Relaxed structures from a DFT study of interstitial O inside the layer in free-standing monolayer 2H-MoS2

They can include metastable forms and reference structures, such as a clean host or a free molecule. Learned potentials proposed many of the starting structures, and made any amorphous part.

A slab (Mo36OS72, charge -1, net moment 1 μB), relaxed in HSE06:
109
Lattice="18.902 0 0 -9.451 16.3696 0 0 0 19" pbc="T T F"
S 9.441 1.814 7.95
S 0.116 1.886 7.92
S 15.635 1.887 7.92
S -1.575 4.606 7.928
S -1.575 10.012 7.949
S 1.571 10.007 7.95
S 4.717 9.996 7.95
S -3.143 12.729 7.949
S -0.006 12.729 7.949
S 7.877 15.322 7.92
S -7.826 15.43 7.928
S 4.678 15.431 7.927
S -1.575 15.454 7.95
S 3.184 1.816 7.954
S 6.311 1.814 7.95
S 12.568 1.817 7.953
S 4.732 4.55 7.955
S 7.876 4.547 7.953
S 1.59 4.578 7.953
S 11.02 4.55 7.955
S 14.161 4.578 7.953
S -3.152 7.297 7.951
S 0.002 7.297 7.951
S 3.152 7.286 7.95
S 6.301 7.274 7.953
S 9.451 7.274 7.953
S 12.6 7.286 7.95
S -4.72 10.007 7.95
S 7.876 9.995 7.955
S 11.036 9.996 7.95
S -6.283 12.72 7.951
S 3.134 12.721 7.951
S 6.283 12.702 7.953
S 9.47 12.702 7.953
S -4.707 15.451 7.951
S 1.558 15.451 7.951
O 17.326 0.908 9.5
Mo 4.748 2.725 9.501
Mo 7.876 2.726 9.5
Mo 11.004 2.726 9.5
Mo 1.641 2.766 9.5
Mo 14.111 2.766 9.5
Mo -1.576 2.853 9.5
Mo -3.144 5.488 9.5
Mo -0.007 5.488 9.5
Mo 3.16 5.477 9.5
Mo 6.304 5.458 9.501
Mo 9.448 5.458 9.5
Mo 12.592 5.477 9.5
Mo -4.727 8.197 9.5
Mo -1.575 8.204 9.5
Mo 1.577 8.197 9.5
Mo 4.725 8.185 9.5
Mo 7.876 8.18 9.501
Mo 11.027 8.185 9.5
Mo -6.292 10.906 9.501
Mo -3.146 10.916 9.5
Mo -0.003 10.916 9.5
Mo 3.142 10.907 9.5
Mo 6.288 10.894 9.5
Mo 9.464 10.893 9.5
Mo -7.848 13.631 9.5
Mo -4.709 13.633 9.501
Mo -1.574 13.637 9.5
Mo 1.561 13.633 9.5
Mo 4.698 13.632 9.5
Mo 7.877 13.566 9.5
Mo -9.344 16.305 9.5
Mo -6.278 16.346 9.501
Mo 3.13 16.348 9.5
Mo 6.195 16.306 9.5
Mo -3.14 16.365 9.501
Mo -0.009 16.365 9.5
S 3.184 1.816 11.047
S 12.568 1.816 11.047
S 4.732 4.55 11.046
S 7.876 4.547 11.048
S 1.59 4.578 11.047
S 11.02 4.55 11.046
S 14.162 4.578 11.047
S -3.151 7.297 11.05
S 0.002 7.297 11.05
S 6.301 7.274 11.048
S 9.451 7.274 11.048
S 7.876 9.995 11.046
S -6.283 12.72 11.05
S 3.135 12.721 11.049
S 6.283 12.703 11.047
S 9.47 12.702 11.048
S -4.707 15.451 11.05
S 1.558 15.451 11.049
S 6.311 1.814 11.051
S 9.441 1.814 11.051
S 0.115 1.886 11.08
S 15.635 1.887 11.08
S -1.575 4.606 11.072
S 3.152 7.286 11.05
S 12.6 7.286 11.051
S -4.72 10.007 11.051
S -1.574 10.012 11.052
S 1.571 10.007 11.051
S 4.717 9.997 11.051
S 11.036 9.996 11.051
S -3.143 12.729 11.052
S -0.005 12.729 11.052
S 7.877 15.322 11.08
S -7.827 15.43 11.073
S 4.678 15.431 11.073
S -1.574 15.454 11.051

A slab (Mo36OS72, charge -2), relaxed in r2SCAN+rVV10:
109
Lattice="19.0338 0 0 -9.5169 16.4837 0 0 0 19" pbc="T T F"
S 3.208 1.829 7.948
S 6.354 1.827 7.945
S 9.506 1.827 7.945
S 12.652 1.83 7.948
S 0.129 1.905 7.906
S 15.73 1.905 7.906
S -1.587 4.619 7.922
S 1.602 4.61 7.947
S 4.766 4.582 7.948
S 7.93 4.578 7.948
S 11.094 4.582 7.948
S 14.257 4.609 7.948
S -3.174 7.339 7.947
S 0.001 7.339 7.947
S 3.174 7.335 7.945
S 6.345 7.324 7.948
S 9.515 7.324 7.949
S 12.686 7.335 7.945
S -4.756 10.074 7.947
S -1.587 10.077 7.946
S 1.582 10.075 7.947
S 4.75 10.065 7.945
S 7.93 10.063 7.948
S 11.11 10.065 7.945
S -6.333 12.811 7.947
S -3.168 12.817 7.946
S -0.005 12.817 7.946
S 3.16 12.812 7.947
S 6.325 12.788 7.948
S 9.535 12.788 7.947
S 7.93 15.416 7.905
S -7.896 15.545 7.92
S 4.722 15.546 7.92
S -4.746 15.561 7.946
S -1.586 15.563 7.947
S 1.574 15.561 7.947
O 17.446 0.913 9.499
Mo 4.78 2.748 9.501
Mo 7.93 2.745 9.501
Mo 11.079 2.748 9.501
Mo 1.659 2.789 9.5
Mo 14.201 2.789 9.501
Mo -1.587 2.853 9.5
Mo -3.166 5.51 9.501
Mo -0.009 5.511 9.501
Mo 3.184 5.512 9.501
Mo 6.346 5.494 9.501
Mo 9.514 5.494 9.501
Mo 12.676 5.512 9.501
Mo -4.76 8.248 9.501
Mo 1.586 8.248 9.501
Mo 4.757 8.242 9.501
Mo 7.93 8.239 9.501
Mo 11.104 8.242 9.501
Mo -1.586 8.253 9.501
Mo -6.34 10.983 9.501
Mo -3.171 10.989 9.501
Mo -0.002 10.989 9.501
Mo 3.167 10.983 9.501
Mo 6.333 10.967 9.501
Mo 9.526 10.967 9.501
Mo -7.913 13.734 9.5
Mo -4.748 13.731 9.5
Mo -1.586 13.734 9.501
Mo 1.576 13.73 9.501
Mo 4.739 13.734 9.501
Mo 7.93 13.651 9.501
Mo -9.425 16.427 9.5
Mo 6.249 16.426 9.5
Mo -6.335 16.465 9.5
Mo -3.166 16.48 9.501
Mo -0.007 16.48 9.501
Mo 3.161 16.467 9.501
S 3.207 1.828 11.053
S 6.354 1.827 11.056
S 9.506 1.827 11.057
S 12.652 1.83 11.055
S 0.128 1.904 11.094
S 15.732 1.904 11.095
S -1.587 4.618 11.08
S 1.602 4.61 11.054
S 4.765 4.582 11.054
S 7.93 4.578 11.054
S 11.094 4.582 11.054
S 14.257 4.61 11.055
S -3.174 7.339 11.055
S 0.001 7.339 11.055
S 3.174 7.335 11.057
S 6.345 7.324 11.054
S 9.515 7.325 11.054
S 12.686 7.335 11.057
S -4.756 10.074 11.055
S -1.587 10.078 11.056
S 1.582 10.075 11.055
S 4.75 10.065 11.058
S 7.93 10.063 11.054
S 11.11 10.065 11.057
S -6.334 12.811 11.054
S -3.168 12.817 11.056
S -0.005 12.817 11.056
S 3.161 12.812 11.055
S 6.326 12.789 11.054
S 9.535 12.789 11.054
S 7.93 15.417 11.095
S -7.897 15.546 11.08
S 4.723 15.546 11.082
S -4.747 15.561 11.054
S -1.587 15.563 11.055
S 1.573 15.561 11.055

A slab (Mo36OS72, charge -2, net moment 2 μB), relaxed in r2SCAN+rVV10:
109
Lattice="19.0338 0 0 -9.5169 16.4837 0 0 0 19" pbc="T T F"
S 3.204 1.827 7.946
S 6.354 1.827 7.943
S 9.508 1.826 7.945
S 12.658 1.826 7.95
S 0.121 1.9 7.906
S 15.739 1.9 7.911
S -1.588 4.628 7.924
S 1.6 4.612 7.944
S 4.764 4.582 7.945
S 7.931 4.577 7.946
S 11.097 4.582 7.947
S 14.26 4.614 7.945
S -3.173 7.346 7.944
S -0.001 7.345 7.944
S 3.173 7.335 7.943
S 6.345 7.325 7.946
S 9.516 7.324 7.946
S 12.688 7.335 7.944
S -4.755 10.076 7.943
S -1.586 10.08 7.943
S 1.583 10.076 7.945
S 4.749 10.066 7.943
S 7.93 10.063 7.946
S 11.112 10.066 7.941
S -6.329 12.808 7.942
S -3.165 12.817 7.942
S -0.005 12.817 7.944
S 3.159 12.809 7.946
S 6.325 12.79 7.946
S 9.535 12.789 7.945
S 7.93 15.418 7.902
S -7.89 15.54 7.916
S 4.717 15.54 7.922
S -4.744 15.559 7.943
S -1.586 15.561 7.944
S 1.572 15.559 7.945
O 17.449 0.908 9.5
Mo 4.778 2.747 9.498
Mo 7.931 2.744 9.499
Mo 11.082 2.748 9.501
Mo 1.655 2.793 9.499
Mo 14.206 2.796 9.502
Mo -1.587 2.864 9.5
Mo -3.167 5.521 9.501
Mo -0.007 5.521 9.501
Mo 3.182 5.512 9.499
Mo 6.347 5.494 9.499
Mo 9.514 5.494 9.5
Mo 12.68 5.513 9.501
Mo 4.757 8.243 9.499
Mo 7.931 8.238 9.499
Mo 11.104 8.244 9.499
Mo -4.759 8.253 9.5
Mo -1.586 8.26 9.5
Mo 1.586 8.252 9.5
Mo -6.339 10.982 9.498
Mo -3.169 10.99 9.499
Mo -0.003 10.989 9.5
Mo 3.167 10.982 9.501
Mo 6.332 10.966 9.5
Mo 9.53 10.966 9.498
Mo -7.907 13.731 9.498
Mo -4.744 13.73 9.498
Mo -1.587 13.733 9.499
Mo 1.572 13.73 9.501
Mo 4.736 13.732 9.502
Mo 7.931 13.657 9.5
Mo -9.419 16.412 9.499
Mo 6.249 16.414 9.501
Mo -6.329 16.458 9.498
Mo -3.166 16.477 9.498
Mo -0.007 16.477 9.5
Mo 3.157 16.456 9.502
S 3.204 1.827 11.051
S 6.353 1.827 11.054
S 9.506 1.827 11.056
S 12.657 1.826 11.053
S 0.122 1.899 11.092
S 15.741 1.901 11.091
S -1.587 4.628 11.077
S 1.602 4.611 11.056
S 4.764 4.581 11.052
S 7.93 4.577 11.052
S 11.096 4.583 11.054
S 14.26 4.614 11.057
S -3.173 7.347 11.057
S 0 7.345 11.056
S 3.174 7.335 11.055
S 6.345 7.324 11.052
S 9.515 7.325 11.053
S 12.687 7.337 11.056
S -4.755 10.077 11.055
S -1.586 10.08 11.057
S 1.582 10.076 11.056
S 4.749 10.065 11.057
S 7.931 10.062 11.052
S 11.112 10.067 11.056
S -6.329 12.809 11.054
S -3.167 12.817 11.056
S -0.007 12.817 11.057
S 3.158 12.808 11.056
S 6.327 12.789 11.055
S 9.536 12.789 11.052
S 7.932 15.418 11.098
S -7.889 15.539 11.08
S 4.718 15.541 11.082
S -4.744 15.559 11.054
S -1.587 15.561 11.055
S 1.571 15.559 11.057

A slab (Mo36OS72, charge -2), relaxed in HSE06:
109
Lattice="18.902 0 0 -9.451 16.3696 0 0 0 19" pbc="T T F"
S 0.141 1.89 7.919
S 15.627 1.89 7.926
S -1.576 4.582 7.929
S 7.884 15.3 7.916
S -7.836 15.436 7.928
S 4.693 15.441 7.926
S 3.185 1.814 7.963
S 6.312 1.814 7.956
S 9.439 1.818 7.955
S 12.563 1.82 7.952
S 7.872 4.546 7.959
S 1.596 4.579 7.956
S 4.731 4.552 7.96
S 11.016 4.552 7.955
S 14.156 4.579 7.953
S -3.15 7.282 7.956
S 0.002 7.287 7.956
S 3.153 7.283 7.952
S 6.303 7.272 7.958
S 9.449 7.277 7.958
S 12.596 7.284 7.955
S -4.723 10.005 7.958
S -1.576 10.003 7.955
S 1.574 10.002 7.955
S 4.718 9.994 7.95
S 7.873 9.993 7.958
S 11.036 9.994 7.954
S -6.29 12.72 7.96
S -3.143 12.726 7.959
S -0.002 12.73 7.954
S 3.139 12.721 7.954
S 6.282 12.696 7.953
S 9.472 12.701 7.96
S -4.712 15.455 7.96
S -1.578 15.454 7.958
S 1.568 15.454 7.955
Mo 6.306 -0.001 9.503
O 17.334 0.903 9.498
Mo 4.753 2.73 9.504
Mo 7.872 2.726 9.502
Mo 11.007 2.732 9.499
Mo -1.557 2.829 9.499
Mo 1.649 2.778 9.503
Mo 14.093 2.776 9.497
Mo -3.149 5.468 9.499
Mo -0.006 5.465 9.501
Mo 3.16 5.479 9.502
Mo 6.301 5.455 9.502
Mo 9.446 5.458 9.501
Mo 12.588 5.47 9.499
Mo -4.723 8.189 9.501
Mo -1.577 8.19 9.5
Mo 1.582 8.189 9.5
Mo 4.723 8.185 9.501
Mo 7.876 8.183 9.501
Mo 11.025 8.187 9.501
Mo -6.299 10.906 9.503
Mo -3.147 10.906 9.502
Mo -0.002 10.912 9.5
Mo 3.149 10.902 9.498
Mo 6.284 10.891 9.499
Mo 9.462 10.886 9.502
Mo 7.869 13.55 9.5
Mo -7.853 13.644 9.503
Mo -4.717 13.635 9.504
Mo -1.569 13.64 9.501
Mo 1.568 13.637 9.498
Mo 4.713 13.64 9.497
Mo -9.357 16.312 9.502
Mo -6.293 16.346 9.505
Mo 6.221 16.3 9.497
Mo -0.004 16.363 9.5
Mo 3.14 16.36 9.497
S 3.184 1.815 11.045
S 9.442 1.817 11.045
S 12.564 1.818 11.043
S 7.873 4.546 11.045
S 1.594 4.58 11.048
S 4.731 4.554 11.046
S 11.017 4.551 11.044
S 14.156 4.577 11.044
S -3.149 7.281 11.044
S 0.002 7.288 11.045
S 6.303 7.273 11.045
S 9.449 7.276 11.044
S 12.596 7.282 11.046
S -4.722 10.004 11.045
S -1.574 10.002 11.046
S 1.575 10.003 11.043
S 4.717 9.995 11.049
S 7.871 9.993 11.044
S 11.035 9.993 11.05
S -6.291 12.719 11.047
S -3.141 12.725 11.046
S 0 12.73 11.045
S 3.14 12.722 11.042
S 6.28 12.697 11.044
S 9.469 12.701 11.043
S -4.711 15.455 11.047
S -1.574 15.454 11.045
S 1.57 15.454 11.041
S 6.314 1.814 11.051
S 0.138 1.89 11.084
S 15.625 1.889 11.07
S -1.578 4.582 11.07
S 3.152 7.285 11.05
S 7.88 15.301 11.082
S -7.839 15.436 11.079
S 4.692 15.441 11.068

A slab (Mo36OS72), relaxed in r2SCAN+rVV10:
109
Lattice="19.0338 0 0 -9.5169 16.4837 0 0 0 19" pbc="T T F"
S 3.175 1.833 7.278
S 6.346 1.831 7.282
S 9.516 1.831 7.283
S 12.687 1.833 7.279
S 0.004 1.855 7.258
S 15.858 1.855 7.259
S -1.586 4.587 7.28
S 1.588 4.585 7.28
S 4.759 4.58 7.282
S 7.931 4.579 7.283
S 11.103 4.58 7.283
S 14.273 4.585 7.281
S -3.172 7.329 7.285
S 0 7.329 7.285
S 3.172 7.326 7.284
S 6.344 7.325 7.282
S 9.518 7.325 7.283
S 12.69 7.326 7.285
S -4.756 10.072 7.285
S -1.586 10.073 7.287
S 1.584 10.072 7.285
S 4.754 10.068 7.28
S 7.931 10.071 7.278
S 11.108 10.068 7.28
S -6.337 12.816 7.279
S -3.17 12.819 7.284
S -0.002 12.819 7.285
S 3.165 12.816 7.279
S 6.326 12.806 7.258
S 9.536 12.806 7.258
S -7.908 15.559 7.258
S -4.751 15.566 7.28
S -1.586 15.567 7.284
S 1.58 15.566 7.28
S 4.737 15.559 7.259
S 7.931 15.568 7.275
Mo 0.03 0.017 8.802
Mo 6.346 0 8.839
Mo 9.516 0 8.839
Mo 15.833 0.017 8.804
Mo -1.586 2.748 8.826
Mo 4.759 2.747 8.836
Mo 7.931 2.747 8.839
Mo 11.103 2.747 8.837
Mo 1.584 2.751 8.83
Mo 14.278 2.751 8.831
Mo -3.173 5.496 8.838
Mo 0.001 5.496 8.838
Mo 3.173 5.495 8.839
Mo 6.345 5.494 8.839
Mo 9.517 5.494 8.839
Mo 12.689 5.495 8.839
Mo -4.758 8.242 8.842
Mo -1.586 8.242 8.842
Mo 1.586 8.242 8.841
Mo 4.759 8.241 8.839
Mo 7.931 8.241 8.837
Mo 11.103 8.241 8.839
Mo -6.343 10.987 8.838
Mo -3.172 10.989 8.842
Mo 0 10.989 8.842
Mo 3.171 10.987 8.838
Mo 6.34 10.989 8.83
Mo 9.522 10.989 8.83
Mo -7.929 13.736 8.825
Mo -4.756 13.736 8.838
Mo -1.586 13.736 8.841
Mo 1.584 13.736 8.838
Mo 4.758 13.736 8.826
Mo 7.931 13.703 8.803
Mo -6.342 16.479 8.83
Mo 3.17 16.479 8.83
S 7.932 15.568 10.27
S -0.001 1.826 10.381
S 3.17 1.83 10.387
S 6.344 1.832 10.394
S 9.518 1.832 10.394
S 12.692 1.829 10.388
S 15.863 1.826 10.382
S -1.586 4.574 10.39
S 1.586 4.577 10.393
S 4.759 4.577 10.394
S 7.931 4.579 10.395
S 11.103 4.577 10.395
S 14.276 4.577 10.393
S -3.172 7.325 10.398
S 0 7.325 10.397
S 3.173 7.325 10.396
S 6.346 7.327 10.394
S 9.516 7.327 10.395
S 12.689 7.326 10.396
S -4.759 10.074 10.397
S -1.586 10.073 10.398
S 1.587 10.074 10.397
S 4.76 10.074 10.393
S 7.931 10.077 10.387
S 11.102 10.074 10.393
S -6.348 12.823 10.389
S -3.173 12.821 10.397
S 0.001 12.821 10.397
S 3.177 12.823 10.389
S 6.349 12.824 10.381
S 9.514 12.824 10.381
S -7.935 15.569 10.381
S -4.76 15.568 10.392
S -1.586 15.569 10.396
S 1.588 15.568 10.393
S 4.763 15.569 10.382
O 7.934 15.568 11.742

A slab (Mo36OS72), relaxed in HSE06:
109
Lattice="18.902 0 0 -9.451 16.3696 0 0 0 19" pbc="T T F"
S 0.004 1.841 7.268
S 3.153 1.82 7.286
S 6.302 1.819 7.29
S 9.45 1.819 7.29
S 12.6 1.82 7.286
S 15.749 1.841 7.268
S 4.726 4.548 7.29
S 7.876 4.547 7.29
S 11.026 4.548 7.29
S -1.575 4.555 7.288
S 1.577 4.554 7.288
S 14.175 4.554 7.288
S -3.15 7.278 7.292
S 0 7.278 7.292
S 3.15 7.276 7.292
S 6.3 7.274 7.29
S 9.452 7.274 7.289
S 12.603 7.276 7.292
S -4.722 10.002 7.292
S -1.575 10.003 7.294
S 1.573 10.002 7.292
S 4.721 9.998 7.288
S 7.876 10.001 7.286
S 11.032 9.998 7.287
S -6.293 12.728 7.287
S -3.147 12.73 7.292
S -0.002 12.73 7.292
S 3.144 12.728 7.288
S 6.283 12.718 7.268
S 9.469 12.718 7.268
S -7.854 15.451 7.267
S -4.718 15.458 7.288
S -1.575 15.459 7.292
S 1.569 15.458 7.288
S 4.705 15.452 7.268
S 7.876 15.46 7.286
Mo 0.029 0.016 8.806
Mo 6.302 0 8.838
Mo 9.451 0 8.838
Mo 15.724 0.016 8.807
Mo -1.575 2.729 8.826
Mo 1.573 2.732 8.83
Mo 4.726 2.728 8.836
Mo 7.876 2.728 8.838
Mo 11.026 2.728 8.836
Mo 14.179 2.732 8.83
Mo -3.151 5.458 8.837
Mo 0.001 5.458 8.837
Mo 3.151 5.457 8.838
Mo 6.301 5.456 8.838
Mo 9.451 5.456 8.838
Mo 12.601 5.457 8.838
Mo -4.725 8.185 8.841
Mo -1.575 8.185 8.842
Mo 1.575 8.185 8.841
Mo 4.726 8.184 8.838
Mo 7.876 8.184 8.836
Mo 11.027 8.184 8.838
Mo -6.299 10.911 8.837
Mo -3.15 10.913 8.842
Mo 0 10.913 8.842
Mo 3.149 10.911 8.838
Mo 6.296 10.913 8.83
Mo 9.456 10.913 8.83
Mo -7.874 13.641 8.826
Mo -4.723 13.641 8.837
Mo -1.575 13.641 8.841
Mo 1.573 13.641 8.838
Mo 4.725 13.641 8.826
Mo 7.876 13.609 8.807
Mo -6.298 16.365 8.83
Mo 3.148 16.365 8.83
S 7.877 15.46 10.269
S 0.001 1.816 10.374
S 3.148 1.817 10.378
S 6.3 1.819 10.385
S 9.452 1.819 10.385
S 12.604 1.817 10.379
S 15.752 1.816 10.374
S -1.575 4.543 10.381
S 1.576 4.546 10.384
S 4.726 4.546 10.385
S 7.876 4.547 10.386
S 11.026 4.546 10.385
S 14.177 4.546 10.384
S -3.15 7.274 10.388
S 0.001 7.274 10.388
S 3.152 7.275 10.387
S 6.302 7.276 10.385
S 9.45 7.276 10.385
S 12.601 7.275 10.387
S -4.726 10.004 10.388
S -1.575 10.003 10.39
S 1.577 10.004 10.389
S 4.727 10.004 10.384
S 7.876 10.006 10.378
S 11.026 10.004 10.384
S -6.304 12.734 10.381
S -3.151 12.732 10.388
S 0.001 12.732 10.389
S 3.154 12.734 10.381
S 6.303 12.733 10.374
S 9.449 12.733 10.374
S -7.877 15.461 10.374
S -4.726 15.461 10.384
S -1.575 15.461 10.387
S 1.576 15.461 10.384
S 4.728 15.461 10.374
O 7.878 15.461 11.733

A slab (Mo36OS72, charge +1, net moment 1 μB), relaxed in rev-vdW-DF2:
109
Lattice="19.0201 0 0 -9.5101 16.4719 0 0 0 19" pbc="T T F"
S 3.208 1.831 7.929
S 6.352 1.83 7.928
S 9.499 1.83 7.929
S 12.643 1.831 7.93
S 0.114 1.896 7.917
S 15.736 1.896 7.918
S -1.585 4.632 7.899
S 1.604 4.608 7.929
S 4.766 4.582 7.933
S 7.925 4.578 7.931
S 11.085 4.582 7.933
S 14.246 4.608 7.93
S -3.175 7.337 7.932
S 0.004 7.337 7.932
S 3.176 7.331 7.928
S 6.342 7.32 7.931
S 9.508 7.32 7.931
S 12.674 7.331 7.929
S -4.753 10.068 7.93
S -1.585 10.071 7.93
S 1.583 10.068 7.93
S 4.749 10.056 7.929
S 7.925 10.054 7.933
S 11.101 10.056 7.929
S -6.328 12.799 7.932
S -3.166 12.809 7.93
S -0.004 12.809 7.93
S 3.158 12.799 7.932
S 6.322 12.778 7.929
S 9.528 12.778 7.929
S 7.925 15.425 7.917
S -7.876 15.528 7.898
S 4.706 15.528 7.899
S -4.739 15.552 7.932
S -1.585 15.554 7.93
S 1.569 15.553 7.932
Mo 6.349 0.002 9.501
Mo 9.501 0.002 9.501
O 17.435 0.915 9.498
Mo 4.778 2.747 9.501
Mo 7.925 2.748 9.501
Mo 11.072 2.747 9.501
Mo 1.661 2.789 9.5
Mo 14.19 2.789 9.501
Mo -1.585 2.884 9.5
Mo -3.168 5.509 9.501
Mo -0.002 5.509 9.5
Mo 3.183 5.51 9.501
Mo 6.346 5.494 9.501
Mo 9.505 5.494 9.501
Mo 12.667 5.51 9.501
Mo -1.585 8.246 9.501
Mo 1.591 8.243 9.501
Mo 4.757 8.235 9.501
Mo 7.925 8.23 9.501
Mo 11.093 8.235 9.501
Mo 14.259 8.243 9.501
Mo -3.169 10.982 9.501
Mo -0.001 10.982 9.501
Mo 3.167 10.973 9.501
Mo 6.33 10.96 9.501
Mo 9.52 10.96 9.501
Mo 12.683 10.972 9.501
Mo 7.925 13.639 9.5
Mo -7.908 13.72 9.5
Mo -4.747 13.722 9.501
Mo -1.585 13.725 9.501
Mo 1.576 13.722 9.501
Mo 4.738 13.72 9.5
Mo -9.39 16.403 9.499
Mo 6.22 16.403 9.499
Mo -6.326 16.461 9.5
Mo 3.156 16.461 9.501
S 3.207 1.831 11.071
S 6.351 1.83 11.073
S 9.499 1.83 11.073
S 12.643 1.831 11.072
S 0.113 1.895 11.082
S 15.737 1.895 11.083
S -1.585 4.631 11.102
S 1.604 4.607 11.071
S 4.765 4.581 11.069
S 7.925 4.578 11.072
S 11.085 4.581 11.069
S 14.246 4.607 11.072
S -3.174 7.337 11.07
S 0.004 7.337 11.069
S 3.176 7.331 11.073
S 6.342 7.32 11.072
S 9.508 7.32 11.072
S 12.674 7.331 11.074
S -4.752 10.068 11.072
S -1.585 10.07 11.072
S 1.582 10.068 11.072
S 4.749 10.056 11.074
S 7.925 10.054 11.069
S 11.101 10.056 11.074
S -6.329 12.8 11.069
S -3.166 12.809 11.072
S -0.004 12.809 11.072
S 3.158 12.8 11.069
S 6.322 12.779 11.072
S 9.528 12.779 11.071
S 7.925 15.426 11.082
S -7.877 15.529 11.101
S 4.707 15.529 11.101
S -4.739 15.553 11.069
S -1.585 15.554 11.072
S 1.569 15.553 11.069
